Tetragonal BeOsPb from first principles

BeOsPb was built from BeOsSi (I4mm; itself a constructed crystal) by replacing Si by Pb.

Method
Structure relaxed by r2SCAN in the program VASP. Relaxed separately: PBEsol (Quantum ESPRESSO), the machine-learned potential MACE-MPA-0 and LAK (VASP).

Computing times, on virtual CPUs of a shared Intel Xeon server
Method | k-points | One run
r2SCAN (VASP) | 9×9×9 | not given
PBEsol (Quantum ESPRESSO) | 9×9×9 | 4 min on 1 CPU
LAK (VASP) | 9×9×9 | not given
HSE06 (VASP) | 5×5×5 | not given
MACE-MPA-0 | n/a | under 1 s on 1 CPU
One run is the wall time to compute the 3-atom cell from scratch, at fixed geometry with those k-points, plus any analysis of its bands, orbitals and charges, which differs between methods. Semilocal runs correct the energies, forces and stresses of HSE06 (VASP) for a coarse k-mesh, and a single run's time leaves them out.

Structure
The crystal is tetragonal (I4mm). Its primitive cell in JSON:
{"lattice_angstrom": [[0.0, -3.1779, 0.0], [-3.1779, 0.0, 0.0], [1.5889, -1.5889, -4.7695]], "species": ["Be", "Pb", "Os"], "fractional": [[0.3883, 0.6117, 0.2233], [0.6619, 0.3381, 0.6763], [0.9574, 0.0426, 0.0852]]}

Properties
Property | r2SCAN | PBEsol | MACE-MPA-0 | LAK
Formation energy (eV/atom) | 0.334 | 0.374 | 0.410 | 0.431
Volume per atom (Å³) | 16.06 | 15.61 | 16.48 | 16.87
Bulk modulus (GPa) | n/a | 134 | 108 | n/a
Shear modulus (GPa) | n/a | 85 | 51 | n/a
Debye temperature from elasticity (K) | n/a | 321 | 253 | n/a
Highest TO phonon at Γ (cm⁻¹) | n/a | 465 | 419 | n/a

It has no band gap in r2SCAN.

Stability
At 0 K, PBEsol finds no imaginary vibration at the zone centre, though MACE-MPA-0 finds a vibration that is very soft or unstable. In r2SCAN it is unstable against its elements.